Relaxed surfaces of LiNb3O8 (P21/c)

Miller indices refer to the conventional cell with roughly a = 7.5 Å, b = 5.0 Å, c = 15.3 Å, beta = 107.3°. A slab's termination, or an adsorbate's site, needn't be the most stable one. Unless it was free, the lattice is the bulk crystal's, which may come from another functional.

A (001) slab (4 Li, 12 Nb and 32 O atoms), relaxed in r2SCAN:
48
Lattice="5.0249 0 0 0 7.4916 0 0 0 30.5711" pbc="T T F"
O 1.818 7.072 7.377
O 4.603 0.946 8.696
Nb 1.211 7.42 8.923
O 2.059 1.799 9.374
O 0.243 5.725 9.389
Li 1.129 3.579 9.552
O 4.309 3.398 10.123
Nb 3.706 1.618 10.222
O 2.842 6.902 10.152
Nb 3.852 5.338 10.595
O 2.096 4.396 11.108
O 0.291 0.633 11.178
O 2.886 1.59 12.09
O 4.655 5.449 12.197
Nb 1.297 0.611 12.773
Nb 1.387 4.427 12.887
O 0.39 2.817 12.989
O 2.026 6.423 12.976
O 2.928 3.896 13.783
O 4.721 0.445 13.87
Nb 3.791 2.123 14.185
Li 3.836 6.097 14.163
O 2.152 1.335 14.559
O 0.554 5.027 14.711
O 4.471 2.464 15.86
O 2.873 6.157 16.012
Li 1.189 1.394 16.408
Nb 1.234 5.368 16.387
O 0.304 7.046 16.701
O 2.097 3.595 16.788
O 2.999 1.068 17.595
O 4.635 4.675 17.582
Nb 3.637 3.065 17.684
Nb 3.728 6.881 17.798
O 0.37 2.042 18.374
O 2.139 5.902 18.481
O 4.733 6.858 19.393
O 2.929 3.096 19.463
Nb 1.173 2.154 19.976
Nb 1.319 5.874 20.349
O 2.183 0.59 20.419
O 0.716 4.094 20.448
Li 3.896 3.913 21.02
O 4.782 1.767 21.182
O 2.966 5.692 21.197
Nb 3.813 0.072 21.648
O 0.422 6.546 21.875
O 3.207 0.419 23.194

A (101) slab (8 Li, 24 Nb and 64 O atoms), relaxed in r2SCAN:
96
Lattice="5.0249 0 0 0 18.9586 0 0 0 25.2022" pbc="T T F"
O 4.347 7.528 6.676
O 3.397 11.475 6.844
O 0.267 3.453 7.435
O 1.991 1.194 7.505
O 1.998 5.87 7.467
O 0.785 13.155 7.531
O 0.135 17.707 7.596
O 2.706 15.544 7.697
Li 3.668 2.356 7.933
Nb 3.457 6.968 8.017
Nb 4.337 12.008 8.164
Nb 1.11 4.509 8.521
Nb 4.016 16.694 8.584
Nb 1.158 0.225 8.667
Nb 1.686 14.286 8.711
O 4.616 5.779 8.992
O 2.794 3.692 9.123
O 2.985 8.498 9.076
O 4.795 10.498 9.147
O 4.515 1.016 9.169
Li 1.337 9.449 9.156
O 3.144 13.152 9.162
O 0.004 15.243 9.152
O 2.657 17.898 9.156
O 0.315 3.69 10.284
O 0.698 13.021 10.271
O 0.032 17.664 10.308
O 1.992 1.035 10.357
O 2.191 5.915 10.374
O 2.274 15.426 10.372
O 0.416 8.285 10.472
O 2.262 10.612 10.502
Nb 3.72 4.508 10.65
Nb 3.791 9.368 10.691
Nb 3.614 0.2 10.789
Li 3.925 14.105 10.913
Li 1.212 2.41 11.63
Nb 1.207 6.957 11.598
Nb 1.283 11.863 11.559
Nb 1.253 16.458 11.566
O 4.677 5.922 11.764
O 2.931 8.201 11.82
O 4.701 10.67 11.94
O 2.777 17.755 11.898
O 4.464 1.282 11.989
O 2.979 3.469 11.993
O 2.888 12.791 12.099
O 4.71 15.561 12.067
O 0.315 12.832 13.135
O 2.137 15.602 13.103
O 2.046 5.966 13.209
O 0.561 8.152 13.213
O 2.248 10.638 13.304
O 0.324 17.723 13.263
O 2.094 1.233 13.382
O 0.348 3.512 13.439
Nb 3.818 2.478 13.605
Li 3.813 7.024 13.572
Nb 3.771 11.935 13.636
Nb 3.742 16.53 13.643
Li 1.1 14.288 14.289
Nb 1.411 9.235 14.413
Nb 1.234 0.066 14.511
Nb 1.305 4.926 14.552
O 4.609 1.15 14.731
O 2.762 17.78 14.7
O 2.834 3.519 14.828
O 3.033 8.399 14.845
O 2.751 12.967 14.831
O 4.71 5.744 14.918
O 4.993 10.729 14.894
O 4.327 15.372 14.931
O 0.51 8.418 16.033
O 2.368 10.495 16.046
O 1.88 15.241 16.04
Li 3.688 18.943 16.046
O 2.04 0.937 16.127
O 2.23 5.742 16.079
O 5.021 13.15 16.05
O 0.23 17.895 16.055
O 0.408 3.655 16.21
Nb 3.867 9.209 16.535
Nb 3.339 14.107 16.491
Nb 1.009 11.699 16.618
Nb 3.915 4.925 16.681
Nb 0.688 16.385 17.039
Nb 1.568 2.466 17.185
Li 1.357 7.078 17.269
O 2.319 12.849 17.505
O 4.89 10.686 17.607
O 3.027 3.565 17.735
O 3.034 8.24 17.697
O 4.24 15.238 17.671
O 4.758 5.982 17.768
O 1.628 16.918 18.359
O 0.678 1.906 18.526

A (10-2) slab (8 Li, 24 Nb and 64 O atoms), relaxed in r2SCAN:
96
Lattice="5.0249 0 0 0 17.9677 0 0 0 26.7261" pbc="T T F"
O 4.022 4.689 7.152
O 3.516 13.673 7.152
O 1.748 2.444 7.635
O 0.764 11.428 7.635
Li 1.496 7.199 8.27
Li 1.017 16.182 8.27
O 4.612 0.726 8.464
O 2.925 9.71 8.464
O 0.478 8.746 8.719
O 2.035 17.73 8.719
Nb 4.057 5.052 8.809
Nb 3.48 14.036 8.809
O 3.291 6.902 8.919
O 4.246 15.886 8.919
Nb 1.176 1.669 9.024
Nb 1.336 10.653 9.024
O 0.743 5.761 9.297
O 1.769 14.745 9.297
Nb 3.906 8.572 9.645
Nb 3.631 17.556 9.645
O 0.074 3.169 9.919
O 2.682 4.177 9.873
O 2.439 12.153 9.919
O 4.855 13.161 9.873
O 2.797 1.545 10.379
O 4.74 10.529 10.379
O 0.229 0.166 10.904
O 2.283 9.15 10.904
Nb 1.282 5.025 11.076
Nb 1.23 14.009 11.076
O 4.758 7.86 11.304
O 2.78 16.844 11.304
Nb 3.67 2.933 11.403
Nb 3.868 11.916 11.403
O 4.581 4.829 11.776
O 2.072 6.5 11.781
O 2.957 13.812 11.776
O 0.44 15.483 11.781
O 2.081 3.625 12.224
O 0.432 12.609 12.224
Nb 1.274 8.427 12.305
Nb 1.238 17.411 12.305
O 4.476 2.158 12.845
O 3.061 11.142 12.845
Li 3.815 6.543 12.856
Li 3.722 15.527 12.856
O 2.085 0.841 13.196
O 0.427 9.825 13.196
O 2.94 8.435 13.53
O 4.598 17.419 13.53
Li 1.21 2.733 13.87
O 0.549 7.117 13.881
Li 1.303 11.717 13.87
O 1.964 16.101 13.881
Nb 3.751 0.848 14.421
Nb 3.787 9.832 14.421
O 2.944 5.651 14.502
O 4.593 14.635 14.502
O 2.953 2.776 14.945
O 0.444 4.447 14.95
O 4.584 11.76 14.945
O 2.068 13.431 14.95
Nb 1.355 6.343 15.323
Nb 1.157 15.327 15.323
O 0.267 1.416 15.422
O 2.245 10.399 15.422
Nb 3.743 4.25 15.65
Nb 3.795 13.234 15.65
O 2.741 0.126 15.822
O 4.796 9.11 15.822
O 2.228 7.73 16.348
O 0.285 16.714 16.348
O 4.951 6.107 16.807
O 2.586 15.09 16.807
O 2.343 5.099 16.853
O 0.17 14.083 16.853
Nb 1.119 0.704 17.081
Nb 1.394 9.687 17.081
O 4.282 3.515 17.429
O 3.256 12.499 17.429
Nb 3.849 7.607 17.702
Nb 3.689 16.591 17.702
O 1.734 2.374 17.808
O 0.779 11.358 17.808
Nb 0.967 4.224 17.918
Nb 1.545 13.208 17.918
O 4.547 0.53 18.007
O 2.99 9.513 18.007
O 0.413 8.55 18.262
O 2.099 17.533 18.262
Li 3.529 2.077 18.456
Li 4.008 11.061 18.456
O 3.277 6.832 19.091
O 4.261 15.816 19.091
O 1.003 4.587 19.574
O 1.509 13.571 19.574
